Relaxed structures from a DFT study of Ta at the Σ5 (310)[001] symmetric tilt grain boundary in bcc Mo

They can include metastable forms and reference structures, such as a clean host or a free molecule. Learned potentials proposed many of the starting structures, and made any amorphous part.

A bicrystal and its third vector (Mo129Ta), relaxed in r2SCAN:
130
Lattice="7.8769 4.9818 -0.0035 -7.8769 4.9818 0.0034 -0.0115 -0.0004 26.4203" pbc="T T T"
Mo -4.727 4.444 0.005
Mo -1.575 4.445 0.004
Mo 1.577 4.444 0
Mo 4.726 4.444 -0.002
Mo 0.001 9.426 0
Mo -1.993 1.498 1.198
Mo 1.158 1.499 1.194
Mo -3.568 6.48 1.194
Mo -0.418 6.481 1.195
Mo 2.733 6.48 1.195
Mo -3.47 3.495 2.117
Mo -0.32 3.496 2.116
Mo 2.831 3.495 2.114
Mo -1.896 8.477 2.113
Mo 1.256 8.477 2.113
Mo -0.332 0.485 3.117
Mo -5.058 5.468 3.118
Mo -1.908 5.467 3.114
Mo 1.243 5.467 3.113
Mo 4.394 5.467 3.115
Mo -1.899 2.494 4.12
Mo 1.252 2.494 4.116
Mo -3.474 7.476 4.117
Mo -0.323 7.477 4.117
Mo 2.828 7.476 4.116
Mo -6.627 4.48 5.105
Mo -3.476 4.48 5.105
Mo -0.325 4.479 5.103
Mo 2.826 4.48 5.102
Mo 5.976 4.48 5.098
Mo -0.325 1.488 6.098
Mo -5.051 6.471 6.1
Mo -1.901 6.47 6.095
Mo 1.25 6.47 6.095
Mo 4.4 6.471 6.097
Mo -5.051 3.489 7.106
Mo -1.901 3.488 7.107
Mo 1.249 3.488 7.104
Mo 4.4 3.488 7.101
Mo -0.326 8.471 7.105
Mo -6.628 5.479 8.105
Mo -3.476 5.478 8.097
Mo -0.326 5.476 8.091
Mo 2.826 5.48 8.102
Mo 5.976 5.482 8.101
Mo -3.476 2.484 9.09
Mo -0.325 2.481 9.082
Mo 2.826 2.481 9.088
Mo -1.903 7.468 9.075
Mo 1.251 7.464 9.083
Mo -5.06 4.487 10.093
Mo -1.906 4.493 10.093
Mo 1.249 4.489 10.089
Mo 4.394 4.499 10.088
Mo -0.334 9.479 10.088
Mo -0.307 6.472 11.049
Mo -1.904 1.481 11.099
Mo 1.248 1.48 11.091
Mo -3.479 6.472 11.075
Mo 2.831 6.468 11.098
Mo -3.562 3.486 12.02
Mo -0.389 3.455 11.995
Mo 2.732 3.485 12.013
Mo -1.994 8.461 12.006
Mo 1.152 8.454 12.015
Mo -0.008 0.525 13.218
Mo -4.738 5.516 13.207
Ta -1.587 5.547 13.211
Mo 1.564 5.516 13.218
Mo 4.711 5.507 13.207
Mo -2.785 3.454 14.434
Mo 0.389 3.486 14.409
Mo 3.552 3.472 14.406
Mo -1.179 8.461 14.415
Mo 1.972 8.466 14.408
Mo -1.27 1.48 15.33
Mo 1.872 1.485 15.324
Mo 0.305 6.471 15.347
Mo 3.455 6.461 15.331
Mo -2.867 6.471 15.373
Mo -4.422 4.489 16.34
Mo -1.267 4.492 16.336
Mo 1.887 4.486 16.332
Mo 5.037 4.497 16.33
Mo 0.31 9.48 16.334
Mo -2.849 2.48 17.346
Mo 0.302 2.483 17.339
Mo 3.452 2.481 17.339
Mo -1.271 7.467 17.346
Mo 1.877 7.462 17.333
Mo -6 5.48 18.323
Mo -2.848 5.476 18.331
Mo 0.302 5.477 18.325
Mo 3.454 5.478 18.321
Mo 6.604 5.481 18.321
Mo -4.423 3.487 19.321
Mo -1.273 3.487 19.321
Mo 1.877 3.488 19.319
Mo 5.03 3.488 19.313
Mo 0.303 8.469 19.317
Mo 0.303 1.488 20.328
Mo -4.423 6.47 20.33
Mo -1.272 6.469 20.327
Mo 1.877 6.471 20.325
Mo 5.028 6.469 20.327
Mo -6 4.479 21.323
Mo -2.848 4.478 21.325
Mo 0.302 4.479 21.323
Mo 3.453 4.479 21.32
Mo 6.604 4.479 21.316
Mo -1.275 2.493 22.308
Mo 1.875 2.494 22.306
Mo -2.851 7.476 22.304
Mo 0.301 7.476 22.305
Mo 3.451 7.475 22.305
Mo 0.31 0.485 23.306
Mo -4.417 5.466 23.308
Mo -1.266 5.466 23.308
Mo 1.885 5.467 23.307
Mo 5.035 5.466 23.308
Mo -2.854 3.495 24.312
Mo 0.297 3.495 24.311
Mo 3.447 3.495 24.309
Mo -1.278 8.477 24.309
Mo 1.873 8.476 24.308
Mo -1.181 1.498 25.231
Mo 1.97 1.497 25.227
Mo -2.756 6.48 25.227
Mo 0.394 6.479 25.228
Mo 3.546 6.48 25.228

A bicrystal and its third vector (Mo51Ta), relaxed in r2SCAN:
52
Lattice="6.3015 0 -0.0067 -1.5754 4.9818 0.0012 -0.0281 -0.0027 26.4537" pbc="T T T"
Mo 1.577 4.445 0
Mo 4.727 4.445 0.001
Mo 1.159 1.501 1.194
Mo 4.309 1.5 1.194
Mo -0.319 3.497 2.12
Mo 2.832 3.497 2.113
Mo 2.819 0.488 3.114
Mo 5.97 0.488 3.113
Mo 1.253 2.497 4.117
Mo 4.404 2.497 4.116
Mo -0.325 4.482 5.108
Mo 2.826 4.482 5.102
Mo -0.325 1.491 6.101
Mo 2.826 1.492 6.097
Mo 1.249 3.492 7.103
Mo 4.4 3.49 7.105
Mo 1.249 0.501 8.095
Mo 4.402 0.499 8.102
Mo -0.328 2.488 9.081
Mo 2.825 2.484 9.087
Mo 1.248 4.496 10.093
Mo 4.394 4.501 10.094
Mo 1.26 1.495 11.061
Mo 4.393 1.491 11.09
Mo -0.391 3.459 12.001
Mo 2.736 3.489 12.028
Mo 3.121 0.526 13.221
Ta -0.026 0.559 13.231
Mo 0.357 3.487 14.442
Mo 3.494 3.451 14.446
Mo 1.848 1.491 15.37
Mo 4.989 1.485 15.394
Mo -1.3 4.495 16.368
Mo 1.85 4.489 16.366
Mo 0.273 2.484 17.382
Mo 3.422 2.477 17.372
Mo 1.845 0.497 18.356
Mo 4.998 0.491 18.359
Mo 1.847 3.486 19.351
Mo 4.998 3.484 19.35
Mo 0.271 1.485 20.367
Mo 3.421 1.485 20.359
Mo 0.27 4.476 21.36
Mo 3.421 4.476 21.354
Mo 1.843 2.49 22.338
Mo 4.995 2.491 22.339
Mo 0.278 0.482 23.342
Mo 3.428 0.481 23.341
Mo 0.265 3.491 24.349
Mo 3.416 3.49 24.342
Mo 1.937 1.494 25.26
Mo 5.088 1.495 25.261
